Relaxed structures: P4/nmm PbClF(001) on P4/nmm ThOSe(001)

1 cell of PbClF(001) on 1 of ThOSe(001), with [010] along [100]; the film is strained by −1.4% and −1.4% in the plane and +2.1% along its normal. The learned potential PET-MAD placed the film on the substrate, for up to three pairs of terminations. DFT then relaxed up to 6 Å on each side of the interface, with the rest of the substrate held and the rest of the film rigid, and the same atoms of each slab alone.

The interface (6 Cl, 6 F, 8 O, 6 Pb, 8 Se and 8 Th atoms), relaxed in r2SCAN+rVV10:
42
Lattice="4.0301 0 0 0 4.0301 0 0 0 61.44" pbc="T T F"
Se 2.012 0.003 6.612
Th 0 2.014 7.897
O 2.018 2.016 9.192
O 0.004 4.029 9.191
Th 2.015 0.001 10.513
Se 0 2.015 11.721
Se 2.015 0 13.663
Th 0 2.015 14.887
O 0 0 16.213
O 2.015 2.015 16.213
Th 2.015 0 17.539
Se 0 2.015 18.763
Se 2.015 0 20.704
Th 0 2.015 21.928
O 0 0 23.254
O 2.015 2.015 23.254
Th 2.015 0 24.581
Se 0 2.015 25.804
Se 2.015 0 27.746
Th 4.029 2.016 28.97
O 4.029 0.001 30.289
O 2.014 2.016 30.289
Th 2.014 0.001 31.614
Se 4.028 2.017 32.817
Cl 2.013 0.002 34.833
Pb 4.026 2.02 35.966
F 4.027 0.006 37.463
F 2.01 2.016 37.465
Pb 2.01 0.002 38.971
Cl 4.024 2.019 40.044
Cl 2.009 0.003 42.215
Pb 4.024 2.018 43.291
F 4.025 0.004 44.803
F 2.008 2.018 44.797
Pb 2.01 0.004 46.309
Cl 4.024 2.019 47.386
Cl 2.009 0.003 49.557
Pb 4.025 2.02 50.646
F 4.027 0.006 52.151
F 2.012 2.021 52.162
Pb 2.006 4.028 53.677
Cl 4.027 2.022 54.801

The strained slab of P4/nmm PbClF(001) alone (6 Cl, 6 F and 6 Pb atoms), relaxed in r2SCAN+rVV10:
18
Lattice="4.0301 0 0 0 4.0301 0 0 0 33.6" pbc="T T F"
Cl 2.004 0.01 6.835
Pb 4.017 2.023 7.952
F 4.018 0.009 9.456
F 2.003 2.023 9.455
Pb 2.004 0.008 10.96
Cl 4.019 2.024 12.044
Cl 2.003 0.008 14.215
Pb 4.019 2.023 15.291
F 4.019 0.009 16.802
F 2.003 2.023 16.797
Pb 2.004 0.009 18.309
Cl 4.019 2.024 19.386
Cl 2.003 0.008 21.557
Pb 4.02 2.025 22.646
F 4.021 0.011 24.151
F 2.006 2.026 24.162
Pb 2 0.003 25.677
Cl 4.022 2.027 26.801
